Relaxed point defects in Zn2GeSiP4 (I-4)

Each is one defect in a periodic cell, named by the atoms that it adds and removes. Nearby atoms may have rearranged, and its site needn't be the most stable one. Unless it was free, the lattice is the bulk crystal's, which may come from another functional.

Co in place of one Si atom (CoGe6P24Si5Zn12, charge -1, atomic moments summing to 1.7 μB), relaxed in r2SCAN:
48
Lattice="2.7064 -8.1193 -5.2975 2.7064 8.1193 -5.2975 8.1193 -2.7064 5.2975" pbc="T T T"
Zn 5.415 -0.009 -10.573
Zn 5.463 -2.773 -7.957
Si 8.116 -0.029 -7.95
Zn 5.396 2.717 -7.924
P 6.823 -1.335 -6.655
P 4.045 -4.127 -6.631
P 4.017 1.29 -6.639
Ge 5.42 -5.48 -5.294
Zn 2.723 -2.694 -5.286
Zn 8.163 -2.739 -5.302
Ge 5.458 0.009 -5.311
Ge 5.374 5.394 -5.31
P 6.699 -4.033 -3.963
P 6.662 1.459 -3.97
P 4.173 3.944 -3.971
P 4.096 -6.806 -3.902
P 12.145 -4.046 -3.913
P 4.135 -1.366 -3.95
P 9.535 -1.388 -3.933
Zn 8.123 -5.412 -2.674
Si 5.421 -2.704 -2.668
Zn 8.074 0.038 -2.674
Si 10.841 -2.713 -2.637
Zn 2.726 0.027 -2.625
Co 5.411 2.7 -2.639
Si 10.814 2.707 -2.646
Zn 8.104 5.393 -2.61
P 9.522 -9.423 -1.355
P 6.742 -6.832 -1.376
P 4.102 -3.985 -1.367
P 9.505 -4.005 -1.357
P 1.308 -1.391 -1.374
P 6.716 -1.393 -1.355
P 4.102 1.431 -1.369
P 9.475 1.418 -1.367
P 6.728 3.969 -1.375
Ge 8.12 -8.128 -0.011
Zn 5.411 -5.43 -0.021
Ge 8.111 -2.699 -0.004
Zn 5.373 0.013 0.009
Zn 10.815 0.022 -0.008
Ge 8.112 2.749 -0.001
P 6.842 1.316 1.346
P 9.404 -6.725 1.35
P 6.815 -4.094 1.35
P 3.993 -1.347 1.352
P 9.412 -1.309 1.351
Si 8.13 0.007 2.657

Co in place of one Si atom (CoGe6P24Si5Zn12, charge +1), loosely relaxed in r2SCAN:
48
Lattice="2.7064 -8.1193 -5.2975 2.7064 8.1193 -5.2975 8.1193 -2.7064 5.2975" pbc="T T T"
Zn 5.391 -2.715 -7.947
P 6.798 -1.295 -6.68
P 4.028 1.303 -6.658
P 4.025 -4.122 -6.649
Ge 5.428 -5.402 -5.294
Zn 2.715 -2.693 -5.289
Zn 8.101 -2.701 -5.315
Ge 5.421 0.016 -5.285
Zn 2.699 2.7 -5.283
Ge 5.415 5.414 -5.291
P 4.11 -6.788 -3.955
P 12.111 -4.018 -3.965
P 9.519 -1.395 -3.963
P 6.721 -4.016 -3.939
P 4.131 -1.381 -3.936
P 6.672 1.443 -3.896
P 4.175 3.984 -3.903
Si 5.403 -8.1 -2.659
Co 5.396 2.7 -2.691
Zn 2.708 -5.396 -2.647
Zn 8.11 -5.404 -2.632
Si 5.425 -2.699 -2.643
Si 10.819 -2.705 -2.637
Zn 2.75 0.014 -2.639
Zn 8.137 0.019 -2.641
Zn 8.083 5.417 -2.65
P 6.742 -1.391 -1.353
P 4.184 1.502 -1.4
P 6.623 3.914 -1.435
P 9.484 -9.419 -1.344
P 6.721 -6.822 -1.337
P 4.102 -4 -1.35
P 9.505 -4 -1.343
P 1.329 -1.387 -1.345
P 9.515 1.439 -1.345
Zn 10.822 -10.817 0.003
Ge 8.119 -8.104 0.015
Zn 5.422 -5.399 0.011
Ge 8.128 -2.692 0.018
Zn 5.429 0.007 -0.002
Ge 8.088 2.711 -0.003
P 4.002 -1.29 1.342
P 9.425 -6.713 1.36
P 6.815 -4.081 1.371
P 9.424 -1.304 1.385
P 6.805 1.325 1.366
Si 8.131 -5.394 2.648
Si 8.104 -0.003 2.659

Co in place of one Si atom (CoGe6P24Si5Zn12, charge -3, atomic moments summing to 1.8 μB), relaxed in r2SCAN:
48
Lattice="2.7064 -8.1193 -5.2975 2.7064 8.1193 -5.2975 8.1193 -2.7064 5.2975" pbc="T T T"
Zn 5.414 -0.003 -10.569
Zn 5.504 -2.758 -8.022
Si 8.126 -0.041 -7.95
Zn 5.389 2.71 -7.902
P 4.062 -4.104 -6.656
P 6.836 -1.345 -6.661
P 4.026 1.275 -6.604
Ge 5.41 -5.513 -5.332
Zn 2.732 -2.705 -5.298
Zn 8.186 -2.739 -5.307
Ge 5.51 0.009 -5.272
Zn 8.065 2.646 -5.262
Zn 2.737 2.782 -5.288
Ge 5.31 5.385 -5.267
P 6.681 -4.042 -3.984
P 4.093 -6.805 -3.886
P 12.15 -4.04 -3.899
P 4.129 -1.377 -3.944
P 9.554 -1.382 -3.913
P 6.636 1.444 -3.896
P 4.189 3.934 -3.912
Zn 8.119 -5.42 -2.698
Si 5.399 -2.734 -2.666
Zn 8.061 0.036 -2.728
Si 10.86 -2.705 -2.639
Zn 2.675 0.004 -2.632
Si 10.792 2.699 -2.643
Zn 8.139 5.421 -2.611
Co 5.429 2.712 -2.524
P 9.556 -9.39 -1.363
P 6.734 -6.823 -1.375
P 9.509 -4.007 -1.371
P 1.272 -1.399 -1.386
P 6.712 -1.409 -1.38
P 4.058 1.384 -1.406
P 9.466 1.399 -1.375
P 6.781 4.032 -1.372
P 4.08 -3.983 -1.332
Ge 8.118 -8.129 -0.02
Ge 8.103 -2.699 -0.023
Zn 5.349 0.021 -0.037
Ge 8.129 2.784 -0.032
P 9.401 -6.726 1.349
P 6.817 -4.099 1.34
P 3.997 -1.344 1.347
P 9.408 -1.298 1.326
P 6.85 1.322 1.312
Si 8.145 0.036 2.635

Co in place of one Si atom (CoGe6P24Si5Zn12, charge -2, atomic moments summing to 2.5 μB), loosely relaxed in r2SCAN:
48
Lattice="2.7064 -8.1193 -5.2975 2.7064 8.1193 -5.2975 8.1193 -2.7064 5.2975" pbc="T T T"
Zn 5.415 -0.005 -10.577
Zn 5.458 -2.736 -7.985
Si 8.117 -0.033 -7.951
Zn 5.393 2.712 -7.909
P 6.828 -1.345 -6.659
P 4.048 -4.113 -6.638
P 4.024 1.281 -6.615
Ge 5.417 -5.489 -5.313
Zn 2.727 -2.698 -5.285
Zn 8.174 -2.742 -5.299
Ge 5.491 -0.002 -5.299
Zn 8.101 2.66 -5.296
Zn 2.711 2.759 -5.301
Ge 5.336 5.405 -5.304
P 6.687 -4.036 -3.964
P 4.13 4.009 -3.957
P 4.094 -6.802 -3.898
P 12.137 -4.034 -3.911
P 4.14 -1.372 -3.944
P 9.551 -1.39 -3.924
P 6.701 1.386 -3.948
Zn 8.126 -5.412 -2.683
Si 5.413 -2.718 -2.654
Zn 8.09 0.009 -2.697
Co 5.414 2.702 -2.661
Si 10.85 -2.707 -2.638
Zn 2.729 0.038 -2.631
Si 10.805 2.704 -2.645
Zn 8.092 5.387 -2.607
P 9.525 -9.418 -1.365
P 6.742 -6.831 -1.382
P 9.509 -4.003 -1.357
P 1.302 -1.378 -1.396
P 6.714 -1.399 -1.351
P 4.104 1.42 -1.362
P 9.474 1.408 -1.376
P 6.727 3.975 -1.359
P 4.089 -3.987 -1.341
Ge 8.121 -8.128 -0.015
Ge 8.105 -2.701 -0.005
Zn 5.365 0.021 0.007
Ge 8.119 2.758 -0.018
P 6.814 -4.1 1.348
P 3.986 -1.348 1.349
P 9.411 -1.301 1.341
P 6.851 1.321 1.342
P 9.404 -6.726 1.353
Si 8.137 0.016 2.653

Co in place of one Si atom (CoGe6P24Si5Zn12, atomic moments summing to 0.8 μB), loosely relaxed in r2SCAN:
48
Lattice="2.7064 -8.1193 -5.2975 2.7064 8.1193 -5.2975 8.1193 -2.7064 5.2975" pbc="T T T"
Zn 5.439 -2.736 -7.951
Zn 5.409 2.71 -7.942
P 4.03 -4.122 -6.666
P 6.811 -1.292 -6.672
P 4.023 1.287 -6.657
Ge 5.429 -5.438 -5.338
Zn 8.132 -2.708 -5.331
Ge 5.419 0.005 -5.282
Zn 2.712 2.702 -5.279
Zn 8.091 2.695 -5.28
Ge 5.401 5.386 -5.274
P 4.111 -6.79 -3.957
P 6.716 -4.032 -3.979
P 4.112 -1.404 -3.956
P 9.523 -1.395 -3.957
P 12.14 -4.03 -3.944
P 6.63 1.44 -3.891
P 4.183 3.927 -3.899
Si 5.408 -8.105 -2.665
Zn 8.108 -5.416 -2.667
Si 5.413 -2.722 -2.675
Zn 8.106 0.019 -2.658
Si 10.816 2.702 -2.653
Si 10.826 -2.715 -2.646
Zn 2.696 -0.036 -2.638
Co 5.422 2.702 -2.615
P 4.108 1.426 -1.463
P 9.511 -9.399 -1.357
P 4.096 -4.003 -1.357
P 9.497 -4.011 -1.364
P 6.731 -1.421 -1.378
P 9.503 1.411 -1.351
P 6.715 3.978 -1.438
P 6.722 -6.819 -1.345
P 1.304 -1.43 -1.343
Zn 10.824 -10.822 -0.001
Ge 8.117 -8.113 0.001
Zn 10.823 -5.419 -0.011
Ge 8.114 -2.71 -0.001
Zn 5.413 0.01 -0.049
Ge 8.113 2.741 -0.024
P 4.001 -1.29 1.327
P 6.814 1.326 1.322
P 9.414 -6.726 1.355
P 6.803 -4.093 1.361
P 9.412 -1.325 1.362
Si 8.113 0.009 2.63
Zn 5.41 -2.668 2.652

Li in place of one Zn atom (Ge6LiP24Si6Zn11, charge +1), loosely relaxed in r2SCAN:
48
Lattice="2.7064 -8.1193 -5.2975 2.7064 8.1193 -5.2975 8.1193 -2.7064 5.2975" pbc="T T T"
Zn 5.563 -2.671 -7.951
Zn 5.433 2.723 -7.902
P 4.064 -4.066 -6.667
P 6.795 -1.199 -6.68
P 3.975 1.318 -6.669
Ge 5.469 -5.382 -5.27
Zn 8.076 -2.658 -5.319
Ge 5.365 0.016 -5.311
Ge 10.758 -0.125 -5.154
P 11.954 -3.538 -4.378
P 4.135 -1.426 -3.962
P 6.654 1.425 -3.978
P 4.089 4.037 -4.013
P 4.215 -6.702 -3.86
P 6.77 -4.003 -3.937
P 9.297 -1.297 -3.841
Si 5.481 -8.069 -2.652
Si 10.705 -2.58 -2.693
Si 5.314 2.676 -2.692
Zn 8.149 -5.42 -2.632
Si 5.431 -2.733 -2.646
Zn 2.753 -0.065 -2.641
Zn 7.96 0.095 -2.575
Zn 8.082 5.332 -2.602
P 9.539 -4.002 -1.381
P 1.425 -1.539 -1.422
P 9.462 1.453 -1.385
P 6.579 3.984 -1.418
P 6.852 -6.893 -1.323
P 4.173 -4.062 -1.329
P 6.69 -1.418 -1.318
P 4.069 1.384 -1.344
P 9.272 -9.985 -0.783
Zn 10.783 0.049 -0.058
Ge 8.072 2.798 -0.117
Zn 5.5 -5.465 0.007
Zn 10.8 -5.42 0.009
Ge 2.801 -2.734 -0.016
Ge 8.102 -2.727 -0.03
Li 0.508 -0.049 0.019
Zn 5.416 0.011 0.028
P 9.43 -6.803 1.344
P 9.466 -1.392 1.337
P 6.88 1.353 1.34
P 6.858 -4.107 1.377
P 4.056 -1.319 1.403
Si 8.354 0.106 2.481
Si 8.173 -5.453 2.618

Li in place of one Zn atom (Ge16LiP64Si16Zn31, charge -1), relaxed in r2SCAN:
128
Lattice="0 -10.8257 -10.595 -10.8257 0 -10.595 10.8257 0 -10.595" pbc="T T T"
P -1.4 -9.554 -27.854
P 1.286 -9.436 -25.155
P -1.285 -6.796 -25.153
P -4.111 -9.426 -25.142
Zn -2.7 -10.824 -23.856
Zn 2.694 -10.82 -23.858
Si 0.002 -8.116 -23.855
Si -5.407 -8.124 -23.841
P -1.315 -9.41 -22.552
P 4.089 -9.418 -22.552
P -4.09 -6.818 -22.554
P -6.722 -9.406 -22.544
P 1.318 -6.823 -22.55
P -1.32 -3.998 -22.548
Zn -10.817 -10.804 -21.168
Zn 0.001 -10.824 -21.199
Zn 5.417 -10.816 -21.192
Ge -8.121 -8.142 -21.167
Ge -2.707 -8.118 -21.197
Ge 2.709 -8.117 -21.193
Zn 0 -5.411 -21.198
Ge -2.702 -2.703 -21.184
P -9.401 -9.509 -19.824
P -4.001 -9.506 -19.837
P 1.412 -9.508 -19.837
P 6.828 -9.514 -19.831
P -6.828 -6.72 -19.832
P -1.415 -6.725 -19.838
P 4.002 -6.726 -19.836
P -4.004 -4.098 -19.842
P 1.411 -4.096 -19.838
P -1.42 -1.31 -19.832
Zn -5.419 -8.115 -18.546
Zn -0.002 -8.115 -18.547
Zn 5.419 -8.119 -18.545
Li 10.82 -8.116 -18.532
Si -8.111 -5.401 -18.514
Si -2.709 -5.408 -18.539
Si 2.708 -5.408 -18.54
Zn 0.002 -2.697 -18.547
Si -2.714 -0.006 -18.512
P -6.806 -9.533 -17.256
P -9.426 -6.679 -17.262
P 6.807 -6.703 -17.255
P 1.392 -1.289 -17.253
P -1.389 -9.526 -17.246
P 4.023 -9.527 -17.244
P -4.023 -6.707 -17.245
P 1.388 -6.706 -17.246
P -6.781 -4.093 -17.25
P -1.386 -4.115 -17.247
P 4.022 -4.112 -17.242
P -4.044 -1.315 -17.248
Ge -5.417 -10.817 -15.899
Zn -8.137 -8.102 -15.925
Zn -2.708 -8.117 -15.889
Zn 2.707 -8.116 -15.888
Zn 8.139 -8.13 -15.921
Ge -10.797 -5.41 -15.914
Ge -5.417 -5.408 -15.893
Ge 0 -5.41 -15.887
Ge 5.418 -5.416 -15.901
Zn -2.711 -2.707 -15.892
Zn 2.698 -2.698 -15.898
Ge -5.409 -0.001 -15.891
Ge -0.027 0.001 -15.914
P -4.125 -9.433 -14.535
P 1.289 -9.43 -14.532
P -6.714 -6.808 -14.55
P -1.292 -6.804 -14.531
P 4.125 -6.8 -14.537
P -9.537 -4.007 -14.535
P -4.119 -4.026 -14.531
P 1.296 -4.021 -14.532
P 6.705 -4.019 -14.543
P -6.708 -1.383 -14.531
P -1.289 -1.401 -14.537
P 4.12 -1.388 -14.541
Zn -8.122 -5.41 -13.261
Zn 8.128 -5.412 -13.263
Zn -2.707 -10.816 -13.24
Zn 2.707 -10.818 -13.237
Si -5.421 -8.111 -13.245
Si 0 -8.117 -13.222
Zn -2.707 -5.415 -13.236
Zn 2.704 -5.42 -13.24
Si -10.821 -2.697 -13.236
Si -5.412 -2.703 -13.24
Si -0.007 -2.711 -13.237
Si 5.413 -2.704 -13.244
P -4.105 -6.827 -11.951
P -6.737 -4.001 -11.955
P 4.094 -3.999 -11.95
P -4.088 -1.405 -11.954
P 1.32 -1.412 -11.955
P -1.328 -9.407 -11.935
P 1.325 -6.827 -11.933
P -1.313 -4.008 -11.939
P -9.515 -1.398 -11.94
P 6.73 -1.41 -11.948
Ge -2.707 -8.093 -10.574
Zn -5.411 -5.405 -10.6
Zn -0.013 -5.429 -10.574
Zn 5.409 -5.419 -10.599
Ge -8.118 -2.699 -10.597
Ge -2.709 -2.707 -10.593
Ge 2.702 -2.707 -10.593
Zn -5.415 -0.002 -10.599
P -1.429 -6.723 -9.231
P -4.018 -4.077 -9.236
P 1.419 -4.1 -9.239
P -6.81 -1.33 -9.238
P -1.41 -1.311 -9.242
P 4 -1.309 -9.249
Si -2.708 -5.409 -7.976
Zn 0 -2.713 -7.953
Zn 5.412 -2.701 -7.96
Si -8.118 0.001 -7.977
Zn -5.415 -2.703 -7.945
Si -2.708 0.001 -7.945
Si 2.708 0.001 -7.944
P -1.391 -4.119 -6.658
P 1.387 -1.294 -6.652
P -4.024 -1.294 -6.648
Zn -2.698 -2.708 -5.304
Zn 2.711 -2.704 -5.297
Ge 0 0.001 -5.294
P -1.297 -1.386 -3.938

One Zn vacancy (Ge8P32Si8Zn15, net moment 1.3 μB), relaxed in r2SCAN:
63
Lattice="-10.8257 0 0 0 -10.8257 0 16.2385 16.2385 10.595" pbc="T T T"
Ge -8.123 -2.704 0.002
Ge -2.703 -2.709 0.002
Ge -8.15 -8.147 0.055
Ge -2.676 -8.092 0.055
Zn -0.015 -5.462 0.055
Zn 0.015 0.049 0.055
P -4.008 -4.097 1.347
P -6.818 -1.316 1.347
P -6.819 -6.729 1.351
P 1.411 -4.095 1.353
P -1.411 -1.318 1.353
P -4.007 1.316 1.351
P -1.352 -6.797 1.475
P 1.352 1.384 1.475
Si -2.693 -5.423 2.637
Zn -5.413 -2.706 2.649
Zn 0 -2.706 2.649
Si 2.693 0.01 2.637
Zn -5.413 2.706 2.649
Si 2.697 -5.426 2.66
Si -2.697 0.013 2.66
P -1.322 1.354 3.822
P 1.322 4.059 3.822
P -1.391 -4.113 3.947
P 1.391 -1.3 3.947
P 4.024 1.295 3.944
P -4.024 4.118 3.944
P 4.023 -4.112 3.95
P -4.023 -1.301 3.95
Ge -0.028 0.03 5.242
Zn -2.657 2.691 5.243
Zn 2.657 2.722 5.243
Ge 0.028 5.383 5.242
Ge 5.416 0.004 5.296
Ge 5.41 5.409 5.296
Zn 2.702 8.122 5.305
Zn 8.124 8.117 5.305
P 1.29 1.384 6.629
P 6.733 1.393 6.638
P 4.093 4.02 6.638
P 9.536 4.028 6.629
P 1.295 6.788 6.644
P 9.531 9.45 6.644
P 6.706 6.797 6.653
P 4.119 9.442 6.653
Si 5.413 2.706 7.946
Si 10.826 2.706 7.934
Zn 8.127 5.411 7.941
Si 10.826 8.119 7.946
Zn 2.698 10.828 7.941
Zn 2.709 5.421 7.951
Si 5.413 8.119 7.959
Zn 8.117 10.817 7.951
P 12.148 4 9.239
P 9.495 6.825 9.248
P 12.157 9.414 9.248
P 9.503 12.239 9.239
P 6.726 4.026 9.255
P 4.091 6.829 9.263
P 6.735 9.409 9.263
P 4.1 12.212 9.255
Zn 10.828 5.417 10.588
Zn 10.823 10.821 10.588
